Relaxed surfaces of InMoO4 (P2/c)

Miller indices refer to the conventional cell with roughly a = 4.8 Å, b = 5.7 Å, c = 5.0 Å, beta = 91.0°. A slab's termination, or an adsorbate's site, needn't be the most stable one. Unless it was free, the lattice is the bulk crystal's, which may come from another functional.

A (10-2) slab (20 In, 20 Mo and 80 O atoms), relaxed in r2SCAN+rVV10 with the first 44 atoms held:
120
Lattice="10.8213 0 0 0 11.5019 0 0 0 25.2117" pbc="T T F"
In 1.596 1.78 11.131
In 7.007 3.97 11.131
In 1.596 7.531 11.131
In 7.007 9.721 11.131
O 5.168 0.531 11.817
O 10.579 5.22 11.817
O 5.168 6.282 11.817
O 10.579 10.971 11.817
O 10.598 2.224 12.176
O 5.187 3.527 12.176
O 10.598 7.975 12.176
O 5.187 9.278 12.176
Mo 9.158 1.035 12.263
Mo 3.747 4.716 12.263
Mo 9.158 6.786 12.263
Mo 3.747 10.467 12.263
O 7.717 2.224 12.35
O 2.306 3.527 12.35
O 7.717 7.975 12.35
O 2.306 9.278 12.35
O 2.326 0.531 12.709
O 7.736 5.22 12.709
O 2.326 6.282 12.709
O 7.736 10.971 12.709
In 5.898 1.78 13.395
In 0.487 3.97 13.395
In 5.898 7.531 13.395
In 0.487 9.721 13.395
O 9.47 0.531 14.08
O 4.059 5.22 14.08
O 9.47 6.282 14.08
O 4.059 10.971 14.08
O 4.078 2.224 14.439
O 9.489 3.527 14.439
O 4.078 7.975 14.439
O 9.489 9.278 14.439
Mo 2.638 1.035 14.527
Mo 8.048 4.716 14.527
Mo 2.638 6.786 14.527
Mo 8.048 10.467 14.527
O 1.197 2.224 14.614
O 6.608 3.527 14.614
O 1.197 7.975 14.614
O 6.608 9.278 14.614
O 6.962 0.446 7.222
O 1.551 5.304 7.222
O 6.962 6.197 7.222
O 1.551 11.055 7.222
O 9.961 1.768 7.467
O 4.551 3.983 7.467
O 9.961 7.519 7.467
O 4.551 9.734 7.467
O 1.904 2.277 7.668
O 7.315 3.474 7.668
O 1.905 8.028 7.668
O 7.315 9.225 7.668
Mo 0.723 1 7.86
Mo 6.133 4.751 7.86
Mo 0.723 6.751 7.86
Mo 6.133 10.502 7.86
O 4.529 0.64 8.312
O 9.94 5.111 8.312
O 4.529 6.39 8.312
O 9.94 10.862 8.312
In 8.153 1.695 8.621
In 2.742 4.056 8.621
In 8.153 7.446 8.621
In 2.742 9.806 8.621
O 0.788 0.645 9.648
O 6.198 5.106 9.648
O 0.788 6.396 9.648
O 6.198 10.857 9.648
O 6.312 2.145 9.848
O 0.902 3.606 9.848
O 6.312 7.896 9.848
O 0.902 9.357 9.848
Mo 4.782 1.131 9.963
Mo 10.193 4.62 9.963
Mo 4.782 6.882 9.963
Mo 10.193 10.371 9.963
O 3.425 2.354 10.084
O 8.836 3.397 10.084
O 3.425 8.105 10.084
O 8.836 9.148 10.084
O 8.833 0.497 10.401
O 3.422 5.254 10.401
O 8.833 6.248 10.401
O 3.422 11.005 10.401
O 6.708 0.598 14.846
O 1.297 5.153 14.846
O 6.708 6.349 14.846
O 1.297 10.904 14.846
In 10.16 1.77 15.809
In 4.749 3.981 15.809
In 10.16 7.521 15.809
In 4.749 9.732 15.809
O 2.921 0.55 16.26
O 8.332 5.201 16.26
O 2.922 6.301 16.26
O 8.332 10.951 16.26
Mo 6.734 1.014 16.664
Mo 1.323 4.737 16.664
Mo 6.734 6.765 16.664
Mo 1.323 10.488 16.664
O 8.318 1.98 16.964
O 5.463 2.325 17.019
O 0.053 3.426 17.019
O 2.907 3.771 16.964
O 8.318 7.731 16.964
O 5.463 8.076 17.019
O 0.053 9.177 17.019
O 2.907 9.522 16.964
O 0.375 0.422 17.21
O 5.785 5.329 17.21
O 0.375 6.173 17.21
O 5.785 11.08 17.21
In 3.454 1.772 18.201
In 8.865 3.979 18.201
In 3.454 7.523 18.201
In 8.865 9.73 18.201
